Relaxed point defects in Ti3N2 (C2/m)

Each is one defect in a periodic cell, named by the atoms that it adds and removes. Nearby atoms may have rearranged, and its site needn't be the most stable one. Unless it was free, the lattice is the bulk crystal's, which may come from another functional.

Cu in place of one Ti atom (CuN32Ti47), relaxed in r2SCAN:
80
Lattice="3.4436 0 -9.7364 -5.179 -8.9437 -0.0074 -5.179 8.9437 -0.0074" pbc="T T T"
N -1.722 -4.478 -9.73
N 0.853 0 -9.729
N -1.722 4.48 -9.729
Cu -6.277 0.145 -8.948
Ti -3.377 -4.479 -8.492
Ti -0.892 -3.039 -8.456
Ti -3.524 -1.421 -8.464
Ti -0.805 0 -8.498
Ti -3.525 1.417 -8.468
Ti -0.895 3.039 -8.456
Ti -3.376 4.479 -8.492
Ti -0.874 -5.936 -8.447
Ti 1.701 -1.411 -8.437
Ti 1.691 1.417 -8.437
Ti -0.869 5.945 -8.445
N -2.586 -5.981 -7.307
N -5.18 -4.474 -7.308
N -2.591 -2.986 -7.305
N -5.166 -1.543 -7.283
N -0.018 -1.491 -7.299
N -2.612 -0.001 -7.322
N 2.54 -0.003 -7.253
N -5.17 1.534 -7.286
N -0.022 1.492 -7.296
N -2.594 2.985 -7.306
N -5.178 4.476 -7.307
N -2.585 5.983 -7.31
Ti -6.857 -1.41 -6.181
Ti -1.726 -1.429 -6.153
Ti -4.427 -0.004 -6.178
Ti -6.86 1.406 -6.184
Ti -1.729 1.429 -6.153
Ti -4.289 -5.916 -6.144
Ti -1.799 -4.483 -6.115
Ti -4.276 -3.064 -6.129
Ti 0.75 0.001 -6.092
Ti -4.277 3.063 -6.132
Ti -1.8 4.484 -6.117
Ti -4.287 5.917 -6.145
N -3.441 -4.489 -4.861
N -6.04 -0.001 -4.892
N -0.882 -0.001 -4.86
N -3.441 4.488 -4.862
Ti -2.601 -5.91 -3.587
Ti -5.092 -4.477 -3.619
Ti -2.603 -3.043 -3.587
Ti -5.196 -1.439 -3.618
Ti -0.016 -1.435 -3.587
Ti -7.689 -0.002 -3.636
Ti -2.516 0 -3.625
Ti -5.194 1.438 -3.62
Ti -0.017 1.434 -3.588
Ti -2.603 3.042 -3.588
Ti -5.092 4.475 -3.62
Ti -2.602 5.91 -3.584
N -4.304 0 -2.455
N -4.305 -5.969 -2.43
N -6.894 -4.472 -2.435
N -4.308 -2.983 -2.432
N -6.893 -1.492 -2.444
N -1.723 -1.496 -2.432
N -9.486 0.001 -2.433
N -6.888 1.491 -2.449
N -1.722 1.494 -2.431
N -4.307 2.983 -2.431
N -6.895 4.471 -2.436
N -4.306 5.969 -2.429
Ti -6.006 -5.906 -1.272
Ti -6.01 -3.038 -1.275
Ti -8.588 -1.418 -1.264
Ti -3.426 -1.437 -1.271
Ti -6.081 0.001 -1.282
Ti -0.952 -0.002 -1.255
Ti -8.581 1.425 -1.279
Ti -3.425 1.438 -1.271
Ti -6.009 3.038 -1.277
Ti -6.003 5.907 -1.271
Ti -3.517 -4.477 -1.237
Ti -3.517 4.478 -1.236
N -7.721 -0.005 -0.017

Cu in place of one N atom (CuN31Ti48), relaxed in r2SCAN:
80
Lattice="3.4436 0 -9.7364 -5.179 -8.9437 -0.0074 -5.179 8.9437 -0.0074" pbc="T T T"
Ti -3.448 -4.672 -8.617
Ti -0.697 -3.106 -8.566
Ti -3.571 -1.32 -8.573
Ti -0.901 -5.92 -8.464
Ti 1.713 -1.44 -8.473
Ti -6.008 0.014 -8.511
Ti -0.811 -0.032 -8.485
Ti 1.687 1.408 -8.461
Ti -3.484 1.457 -8.473
Ti -0.91 3.01 -8.482
Ti -3.367 4.456 -8.498
Ti -0.872 5.89 -8.468
N -2.596 -6.026 -7.31
Cu -2.596 -2.935 -7.31
N -5.214 -1.494 -7.318
N 0.022 -1.494 -7.301
N -2.596 0.008 -7.31
N -5.182 1.472 -7.31
N -0.011 1.472 -7.309
N -2.596 2.964 -7.31
N -5.161 4.431 -7.308
N -0.032 4.431 -7.312
N -2.596 5.954 -7.31
N -2.596 8.925 -7.31
Ti -4.292 -5.92 -6.156
Ti -6.879 1.408 -6.158
Ti -4.321 5.89 -6.152
Ti -4.495 -3.106 -6.053
Ti -6.906 -1.44 -6.147
Ti -4.382 -0.032 -6.135
Ti 0.815 0.014 -6.108
Ti -1.708 1.457 -6.146
Ti -4.283 3.01 -6.138
Ti -1.825 4.456 -6.122
Ti -1.744 -4.672 -6.003
Ti -1.621 -1.32 -6.046
N -3.48 -4.487 -4.869
N -6.039 -0.003 -4.876
N -3.455 4.476 -4.866
N -0.832 0.067 -4.848
Ti -2.625 -5.91 -3.592
Ti -5.118 -4.468 -3.609
Ti -2.616 -3.016 -3.636
Ti -5.205 -1.422 -3.593
Ti -0.019 -1.416 -3.582
Ti -7.693 0.011 -3.64
Ti -2.516 0.028 -3.613
Ti -5.2 1.455 -3.618
Ti -0.025 1.461 -3.584
Ti -2.617 3.053 -3.591
Ti -5.11 4.49 -3.628
Ti -2.607 5.923 -3.599
N -6.906 1.51 -2.459
N -4.318 -8.916 -2.442
N -4.318 -5.948 -2.442
N -6.907 -4.455 -2.441
N -1.729 -4.455 -2.442
N -4.318 -2.97 -2.442
N -6.907 -1.48 -2.443
N -1.729 -1.48 -2.44
N -4.318 0.02 -2.442
N -1.73 1.51 -2.424
N -4.318 2.995 -2.442
N -4.318 5.982 -2.442
Ti -6.011 -5.91 -1.291
Ti -3.519 -4.468 -1.274
Ti -8.618 -1.416 -1.301
Ti -3.431 -1.422 -1.29
Ti -6.12 0.028 -1.27
Ti -8.611 1.461 -1.299
Ti -3.437 1.455 -1.265
Ti -6.019 3.053 -1.292
Ti -3.526 4.49 -1.255
Ti -6.029 5.923 -1.284
Ti -6.02 -3.016 -1.247
Ti -0.944 0.011 -1.243
N -5.156 -4.487 -0.014
N -2.597 -0.003 -0.007
N -7.804 0.067 -0.035
N -5.181 4.476 -0.017
